Computed properties of MgZr2N3I (P4/mmm)

The formula and the starting structure were drawn at random, so another structure may well be more stable.

How was it computed?
The geometry is from PBEsol (our DFT code, 420 eV cutoff) under symmetry constraints. Values from the machine-learned potential PET-OMAD-S and r2SCAN (our DFT code) follow a separate relaxation.

Computing times, on virtual CPUs of a shared Intel Xeon (Granite Rapids) server
Method | k-points | One run
PBEsol (our DFT code) | 12×12×4 | 75 s on 1 CPU
r2SCAN (our DFT code) | 12×12×4 | 1.8 min on 1 CPU
PET-OMAD-S | n/a | under 1 s on 1 CPU
One run is the wall time to compute the 7-atom cell from scratch, at fixed geometry with those k-points, plus any analysis of its bands, orbitals and charges, which differs between methods.

The density of states is a broadened average over interpolated bands, and can be 20% or more from the value at the Fermi level itself. The formation energy's elemental references include the I2 molecule.

Where are the atoms?
The crystal is tetragonal, P4/mmm (No. 123), with a = 3.168 Å, c = 10.582 Å. Its sites are N 2h (1/2, 1/2, 0.2928), 1b (0, 0, 1/2); Mg 1d (1/2, 1/2, 1/2); Zr 2g (0, 0, 0.3000); I 1a (0, 0, 0).

What does the calculation predict?
Formation energy (eV/atom): PBEsol gives −1.346, PET-OMAD-S gives −1.390
Volume per atom (Å³): PBEsol gives 15.17, PET-OMAD-S gives 15.11, r2SCAN gives 15.51
Bulk modulus (GPa): PBEsol gives 113, PET-OMAD-S gives 110, r2SCAN gives 112
Density of states at E_F (states/eV per atom): PBEsol gives 0.22, r2SCAN gives 0.22
Shear modulus (GPa): PBEsol gives 57, PET-OMAD-S gives 59, r2SCAN gives 56
Debye temperature from elasticity (K): PBEsol gives 418, PET-OMAD-S gives 425, r2SCAN gives 416
Highest phonon at Γ (cm⁻¹): PBEsol gives 652, PET-OMAD-S gives 646

It has no band gap in PBEsol, and the states at the Fermi level are mainly Zr d and I p. Local-orbital BLYP in the program SIESTA disagrees on the volume per atom, giving 16.63 Å³.

What is known of its stability?
At 0 K, PBEsol finds no imaginary vibration at the zone centre.